Relaxed structures from a DFT study of AlMe2Cl adsorbed on bare NiO(100)

They can include metastable forms and reference structures, such as a clean host or a free molecule. Learned potentials proposed many of the starting structures, and made any amorphous part.

A slab (AlC2ClH6Ni48O48), relaxed in r2SCAN+rVV10 with the first 32 atoms held:
106
Lattice="11.7369 0 0 0 11.7369 0 0 0 25" pbc="T T F"
O 1.479 1.464 5
O 4.413 1.464 5
O 7.348 1.464 5
O 10.282 1.464 5
Ni 0.016 2.931 5.016
Ni 2.951 2.931 5.016
Ni 5.885 2.931 5.016
Ni 8.819 2.931 5.016
O 1.479 4.398 5
O 4.413 4.398 5
O 7.348 4.398 5
O 10.282 4.398 5
Ni 0.016 5.865 5.016
Ni 2.951 5.865 5.016
Ni 5.885 5.865 5.016
Ni 8.819 5.865 5.016
O 1.479 7.332 5
O 4.413 7.332 5
O 7.348 7.332 5
O 10.282 7.332 5
Ni 0.016 8.799 5.016
Ni 2.951 8.799 5.016
Ni 5.885 8.799 5.016
Ni 8.819 8.799 5.016
O 1.479 10.266 5
O 4.413 10.266 5
O 7.348 10.266 5
O 10.282 10.266 5
Ni 0.016 11.733 5.016
Ni 2.951 11.733 5.016
Ni 5.885 11.733 5.016
Ni 8.819 11.733 5.016
Ni 1.464 7.33 7.049
O 2.933 -0.001 7.056
O 5.864 0.001 7.054
Ni 1.462 1.465 7.053
Ni 4.396 1.466 7.057
Ni 7.331 1.465 7.053
Ni 10.268 1.464 7.054
O 2.934 2.935 7.053
O 5.866 2.93 7.057
O 8.79 2.934 7.053
O 11.733 2.936 7.055
Ni 1.464 4.398 7.056
Ni 4.399 4.397 7.055
Ni 7.329 4.399 7.057
Ni 10.264 4.399 7.055
O 2.936 5.861 7.052
O 5.864 5.866 7.057
O 8.792 5.865 7.055
O 11.732 5.863 7.054
Ni 4.397 7.331 7.056
Ni 7.329 7.331 7.054
Ni 10.267 7.334 7.061
O 2.934 8.798 7.053
O 5.864 8.797 7.056
O 8.81 8.815 7.076
O 11.72 8.808 7.095
Ni 1.458 10.268 7.069
Ni 4.395 10.268 7.054
Ni 7.326 10.268 7.052
Ni 10.275 10.263 7.067
O 8.812 11.714 7.069
O 11.718 11.722 7.095
Ni 2.913 0.001 9.101
Ni 5.831 0 9.097
Ni 8.733 0.043 9.101
O 1.473 1.499 9.085
O 4.384 1.467 9.116
O 7.303 1.472 9.109
O 10.221 1.485 9.076
Ni 2.916 2.938 9.098
Ni 5.84 2.935 9.101
Ni 8.778 2.943 9.097
Ni 11.711 2.939 9.099
O 1.446 4.398 9.113
O 4.386 4.397 9.115
O 7.311 4.399 9.118
O 10.251 4.401 9.113
Ni 2.921 5.854 9.095
Ni 5.839 5.861 9.101
Ni 8.776 5.856 9.098
Ni 11.713 5.854 9.094
O 1.482 7.293 9.077
O 4.385 7.332 9.116
O 7.296 7.323 9.11
O 10.226 7.317 9.096
Ni 2.925 8.801 9.091
Ni 5.831 8.803 9.098
Ni 8.712 8.763 9.117
O 1.476 10.266 9.099
O 4.384 10.269 9.113
O 7.303 10.276 9.092
Ni 0.032 0.07 9.202
Ni 0.047 8.736 9.198
O 10.219 10.262 9.309
H 0.945 8.21 11.147
Al 10.456 9.998 11.094
C 11.709 8.508 11.546
Cl 11.536 0.119 11.629
H 8.164 8.86 11.581
H 11.135 7.596 11.725
H 8.031 10.589 11.831
C 8.71 9.741 11.949
H 0.228 8.939 12.526
H 8.846 9.573 13.024

A slab (AlC2ClH6Ni48O48), relaxed in r2SCAN+rVV10 with the first 32 atoms held:
106
Lattice="11.7369 0 0 0 11.7369 0 0 0 25" pbc="T T F"
O 1.479 1.464 5
O 4.413 1.464 5
O 7.348 1.464 5
O 10.282 1.464 5
Ni 0.016 2.931 5.016
Ni 2.951 2.931 5.016
Ni 5.885 2.931 5.016
Ni 8.819 2.931 5.016
O 1.479 4.398 5
O 4.413 4.398 5
O 7.348 4.398 5
O 10.282 4.398 5
Ni 0.016 5.865 5.016
Ni 2.951 5.865 5.016
Ni 5.885 5.865 5.016
Ni 8.819 5.865 5.016
O 1.479 7.332 5
O 4.413 7.332 5
O 7.348 7.332 5
O 10.282 7.332 5
Ni 0.016 8.799 5.016
Ni 2.951 8.799 5.016
Ni 5.885 8.799 5.016
Ni 8.819 8.799 5.016
O 1.479 10.266 5
O 4.413 10.266 5
O 7.348 10.266 5
O 10.282 10.266 5
Ni 0.016 11.733 5.016
Ni 2.951 11.733 5.016
Ni 5.885 11.733 5.016
Ni 8.819 11.733 5.016
Ni 4.399 10.264 7.049
O 0.003 0.009 7.094
O 2.92 0.007 7.093
Ni 1.464 1.452 7.067
Ni 4.395 1.464 7.063
Ni 7.331 1.466 7.054
Ni 10.263 1.462 7.051
O 0.014 2.916 7.068
O 2.916 2.919 7.08
O 5.865 2.937 7.055
O 8.795 2.94 7.053
Ni 1.462 4.4 7.054
Ni 4.398 4.401 7.054
Ni 7.331 4.401 7.057
Ni 10.264 4.4 7.053
O 2.932 5.866 7.056
O 5.864 5.865 7.057
O 8.8 5.864 7.057
O 11.729 5.865 7.055
Ni 1.461 7.334 7.054
Ni 4.399 7.332 7.056
Ni 7.333 7.331 7.055
Ni 10.264 7.334 7.057
O 2.932 8.795 7.052
O 5.87 8.794 7.052
O 8.795 8.796 7.054
O 11.73 8.795 7.056
Ni 1.461 10.271 7.067
Ni 7.333 10.266 7.056
Ni 10.266 10.267 7.053
O 5.867 11.735 7.055
O 8.793 11.733 7.055
Ni 8.776 0 9.098
O 4.403 1.488 9.098
O 7.315 1.464 9.113
O 10.228 1.494 9.074
Ni 5.857 2.936 9.097
Ni 8.768 2.935 9.096
Ni 2.952 2.998 9.131
Ni 11.663 2.978 9.098
O 1.436 4.41 9.093
O 4.392 4.42 9.109
O 7.316 4.404 9.118
O 10.243 4.413 9.11
Ni 2.908 5.881 9.098
Ni 5.85 5.872 9.101
Ni 8.776 5.871 9.102
Ni 11.711 5.88 9.097
O 1.446 7.331 9.113
O 4.383 7.33 9.115
O 7.318 7.33 9.116
O 10.248 7.332 9.117
Ni 2.909 8.787 9.088
Ni 5.858 8.791 9.095
Ni 8.775 8.797 9.099
Ni 11.711 8.8 9.101
O 1.447 10.243 9.098
O 4.422 10.231 9.076
O 10.219 10.243 9.088
O 7.318 10.269 9.114
Ni 5.86 11.734 9.095
Ni 2.989 11.67 9.195
Ni 11.644 11.692 9.199
O 1.454 1.494 9.299
Al 1.754 1.257 11.075
H 3.424 10.686 11.185
H 3.003 3.521 11.478
C 3.209 11.697 11.533
Cl 11.613 0.24 11.644
H 4.16 0.479 11.676
H 1.296 3.71 11.833
C 2.126 3.001 11.895
H 2.778 11.53 12.533
H 2.362 2.855 12.956

A slab (AlC2ClH6Ni48O48), relaxed in r2SCAN+rVV10 with the first 32 atoms held:
106
Lattice="11.7369 0 0 0 11.7369 0 0 0 25" pbc="T T F"
O 1.479 1.464 5
O 4.413 1.464 5
O 7.348 1.464 5
O 10.282 1.464 5
Ni 0.016 2.931 5.016
Ni 2.951 2.931 5.016
Ni 5.885 2.931 5.016
Ni 8.819 2.931 5.016
O 1.479 4.398 5
O 4.413 4.398 5
O 7.348 4.398 5
O 10.282 4.398 5
Ni 0.016 5.865 5.016
Ni 2.951 5.865 5.016
Ni 5.885 5.865 5.016
Ni 8.819 5.865 5.016
O 1.479 7.332 5
O 4.413 7.332 5
O 7.348 7.332 5
O 10.282 7.332 5
Ni 0.016 8.799 5.016
Ni 2.951 8.799 5.016
Ni 5.885 8.799 5.016
Ni 8.819 8.799 5.016
O 1.479 10.266 5
O 4.413 10.266 5
O 7.348 10.266 5
O 10.282 10.266 5
Ni 0.016 11.733 5.016
Ni 2.951 11.733 5.016
Ni 5.885 11.733 5.016
Ni 8.819 11.733 5.016
Ni 1.465 1.466 7.049
Ni 4.397 1.465 7.056
Ni 7.329 1.465 7.054
Ni 10.267 1.461 7.061
O 2.936 2.935 7.052
O 5.864 2.93 7.056
O 8.792 2.931 7.055
O 11.732 2.934 7.054
Ni 1.464 4.398 7.056
Ni 4.399 4.399 7.055
Ni 7.329 4.397 7.057
Ni 10.264 4.397 7.055
O 2.934 5.862 7.054
O 5.865 5.866 7.057
O 8.79 5.862 7.053
O 11.733 5.86 7.055
Ni 1.462 7.331 7.054
Ni 4.396 7.33 7.057
Ni 7.331 7.33 7.053
Ni 10.268 7.332 7.053
O 2.933 8.796 7.057
O 5.864 8.794 7.054
O 8.812 8.818 7.068
O 11.719 8.811 7.095
Ni 1.458 10.265 7.069
Ni 4.395 10.264 7.054
Ni 7.327 10.265 7.053
Ni 10.275 10.27 7.067
O 2.934 11.735 7.053
O 5.864 11.735 7.056
O 8.809 11.719 7.077
O 11.72 11.725 7.094
Ni 8.712 0.032 9.121
O 1.484 1.503 9.076
O 4.386 1.464 9.115
O 7.296 1.473 9.11
O 10.226 1.48 9.096
Ni 2.921 2.942 9.094
Ni 5.839 2.934 9.101
Ni 8.776 2.939 9.097
Ni 11.713 2.942 9.094
O 1.447 4.398 9.113
O 4.386 4.399 9.116
O 7.311 4.396 9.118
O 10.251 4.395 9.113
Ni 2.916 5.858 9.099
Ni 5.84 5.861 9.102
Ni 8.778 5.853 9.097
Ni 11.711 5.857 9.099
O 1.472 7.297 9.087
O 4.384 7.329 9.116
O 7.303 7.323 9.11
O 10.221 7.31 9.075
Ni 2.913 8.795 9.101
Ni 5.831 8.796 9.097
Ni 8.733 8.751 9.1
O 1.476 10.266 9.1
O 4.384 10.264 9.113
O 7.303 10.255 9.092
Ni 2.926 11.732 9.09
Ni 5.832 11.73 9.098
Ni 0.05 0.062 9.198
Ni 0.03 8.727 9.202
O 10.22 10.27 9.303
Al 10.457 10.556 11.083
H 0.982 0.568 11.155
H 8.173 0.008 11.528
C 11.733 0.292 11.537
Cl 11.509 8.688 11.635
H 11.175 1.216 11.711
H 8.023 10.027 11.846
C 8.713 10.872 11.925
H 0.224 11.591 12.521
H 8.86 11.083 12.99

A slab (AlC2ClH6Ni48O48), relaxed in r2SCAN+rVV10 with the first 32 atoms held:
106
Lattice="11.7369 0 0 0 11.7369 0 0 0 25" pbc="T T F"
O 1.479 1.464 5
O 4.413 1.464 5
O 7.348 1.464 5
O 10.282 1.464 5
Ni 0.016 2.931 5.016
Ni 2.951 2.931 5.016
Ni 5.885 2.931 5.016
Ni 8.819 2.931 5.016
O 1.479 4.398 5
O 4.413 4.398 5
O 7.348 4.398 5
O 10.282 4.398 5
Ni 0.016 5.865 5.016
Ni 2.951 5.865 5.016
Ni 5.885 5.865 5.016
Ni 8.819 5.865 5.016
O 1.479 7.332 5
O 4.413 7.332 5
O 7.348 7.332 5
O 10.282 7.332 5
Ni 0.016 8.799 5.016
Ni 2.951 8.799 5.016
Ni 5.885 8.799 5.016
Ni 8.819 8.799 5.016
O 1.479 10.266 5
O 4.413 10.266 5
O 7.348 10.266 5
O 10.282 10.266 5
Ni 0.016 11.733 5.016
Ni 2.951 11.733 5.016
Ni 5.885 11.733 5.016
Ni 8.819 11.733 5.016
Ni 7.33 4.4 7.047
O 8.812 0.008 7.076
O 11.714 0.011 7.07
Ni 1.463 1.465 7.055
Ni 4.398 1.461 7.055
Ni 7.332 1.464 7.059
Ni 10.259 1.476 7.067
O 2.934 2.93 7.056
O 5.861 2.93 7.054
O 8.803 2.92 7.094
O 11.718 2.918 7.095
Ni 1.464 4.397 7.054
Ni 4.397 4.398 7.056
Ni 10.267 4.393 7.068
O -0.001 5.868 7.056
O 2.934 5.868 7.054
O 5.859 5.871 7.051
O 8.797 5.87 7.052
Ni 1.466 7.33 7.057
Ni 4.397 7.333 7.055
Ni 7.331 7.332 7.056
Ni 10.268 7.33 7.054
O 0.001 8.799 7.055
O 2.93 8.8 7.057
O 5.866 8.799 7.056
O 8.798 8.799 7.056
Ni 1.465 10.265 7.052
Ni 4.398 10.263 7.057
Ni 7.331 10.263 7.054
Ni 10.267 10.264 7.055
O 2.933 11.726 7.053
O 5.864 11.726 7.054
O 1.473 1.433 9.079
O 7.299 1.438 9.095
O 4.386 1.463 9.113
Ni 2.921 2.928 9.1
Ni 5.838 2.93 9.093
O 1.483 4.422 9.086
O 4.383 4.395 9.113
O 7.279 4.434 9.075
O 10.251 4.42 9.098
Ni 2.919 5.869 9.099
Ni 5.836 5.872 9.094
Ni 8.783 5.877 9.09
Ni 11.718 5.864 9.101
O 1.452 7.332 9.116
O 4.382 7.335 9.116
O 7.317 7.334 9.116
O 10.254 7.333 9.113
Ni 2.916 8.793 9.102
Ni 5.842 8.792 9.101
Ni 8.784 8.783 9.099
Ni 11.718 8.784 9.097
O 7.309 10.244 9.11
O 1.457 10.251 9.109
O 4.385 10.26 9.118
O 10.262 10.255 9.094
Ni 0.03 11.686 9.105
Ni 2.926 11.729 9.096
Ni 5.838 11.728 9.097
Ni 8.742 11.667 9.12
Ni 0.062 2.973 9.202
Ni 8.717 2.991 9.195
O 10.249 1.429 9.306
Al 9.968 1.667 11.088
H 8.202 3.913 11.149
C 8.487 2.934 11.539
H 8.796 11.116 11.544
Cl 0.098 2.725 11.635
H 7.569 2.368 11.717
H 10.517 10.975 11.85
C 9.669 11.66 11.935
H 8.922 3.175 12.521
H 9.467 0.07 13.002

The free adsorbate (AlC2ClH6), relaxed in r2SCAN+rVV10:
10
AlC2ClH6
Al 0.205 -0.543 0.012
C -1.718 -0.341 0.124
H -2.228 -0.996 -0.587
H -2.049 0.683 -0.057
H -2.076 -0.632 1.116
C 1.516 0.875 -0.135
H 2.322 0.749 0.592
H 1.086 1.869 0.002
H 1.991 0.856 -1.121
Cl 0.952 -2.519 0.053
